Relaxed point defects in AgVO3 (Cm)

Each is one defect in a periodic cell, named by the atoms that it adds and removes. Nearby atoms may have rearranged, and its site needn't be the most stable one. Unless it was free, the lattice is the bulk crystal's, which may come from another functional.

Mn in place of one V atom (Ag16MnO48V15, charge +1, atomic moments summing to 1 μB), loosely relaxed in r2SCAN:
80
Lattice="-9.0528 -5.3292 0.0014 -7.0296 1.7764 -7.7507 2.0232 -7.1055 -7.7521" pbc="T T T"
V -11.067 -8.88 -14.715
O -6.308 -5.316 -13.47
V -7.954 -5.321 -13.177
O -8.296 -7.093 -12.692
O -10.437 -8.881 -12.647
Ag -4.843 -7.062 -12.597
Ag -4.847 -3.567 -12.6
V -10.736 -10.655 -12.121
V -10.778 -7.101 -12.12
O -12.425 -7.124 -11.83
O -3.306 -5.314 -11.768
O -7.974 -8.846 -11.069
O -7.995 -5.333 -11.058
Mn -7.833 -10.656 -10.697
O -9.899 -10.664 -10.622
O -10.048 -7.079 -10.609
O -6.02 -7.088 -10.609
V -7.746 -3.554 -10.558
O -10.103 -3.549 -10.633
O -6.04 -3.548 -10.633
V -7.737 -7.103 -10.543
Ag -4.83 -8.949 -9.804
Ag -13.766 -7.086 -9.786
Ag -4.723 -5.338 -9.783
O -7.825 -10.659 -8.897
O -8.017 -7.157 -8.863
O -8.028 -3.558 -8.888
O -3.757 -7.198 -8.674
O -3.809 -3.543 -8.65
O -12.809 -5.234 -8.64
Ag -10.526 -3.577 -8.451
Ag -10.539 -7.098 -8.445
Ag -1.303 -5.341 -8.431
Ag -7.017 -8.916 -7.837
Ag -7.018 -5.354 -7.769
Ag -7.023 -1.76 -7.766
V -4.049 -7.127 -7.007
O -1.65 -7.095 -6.972
V -13.112 -5.311 -6.976
V -4.069 -3.558 -6.98
O -1.676 -3.567 -6.976
O -10.671 -1.792 -6.963
O -5.748 -10.65 -6.855
O -5.761 -7.192 -6.919
O -10.682 -5.333 -6.947
O -5.769 0.08 -6.891
O -5.79 -3.552 -6.837
O -3.794 -5.344 -6.565
O -3.784 -1.76 -6.553
O -3.722 -8.897 -6.514
O -12.782 -3.538 -6.472
O -8.353 -8.903 -5.724
O -8.302 -5.367 -5.692
O -8.308 -1.744 -5.693
V -9.953 -5.363 -5.408
V -0.942 -3.567 -5.429
V -9.959 -1.749 -5.416
O -10.322 -7.122 -4.938
Ag -6.874 -7.15 -4.869
O -3.479 -7.101 -4.933
O -1.285 -5.334 -4.924
O -10.25 -3.557 -4.913
Ag -6.936 -3.555 -4.92
O -3.48 -3.555 -4.947
O -3.453 -0.001 -4.918
V -3.797 -5.332 -4.39
V -3.788 -1.782 -4.39
O -5.452 -5.318 -4.12
O -5.44 -1.785 -4.114
O -9.991 -5.369 -3.316
O -0.984 -3.556 -3.312
O -8.027 -3.541 -3.045
O -8.048 -7.139 -2.858
O -3.059 -1.784 -2.884
V -0.708 -1.786 -2.8
Ag -6.847 -5.271 -2.06
O -1.003 -1.753 -1.123
O -5.793 -3.553 -0.888
Ag -3.506 -1.787 -0.705
Ag -9.043 -5.306 -0.094
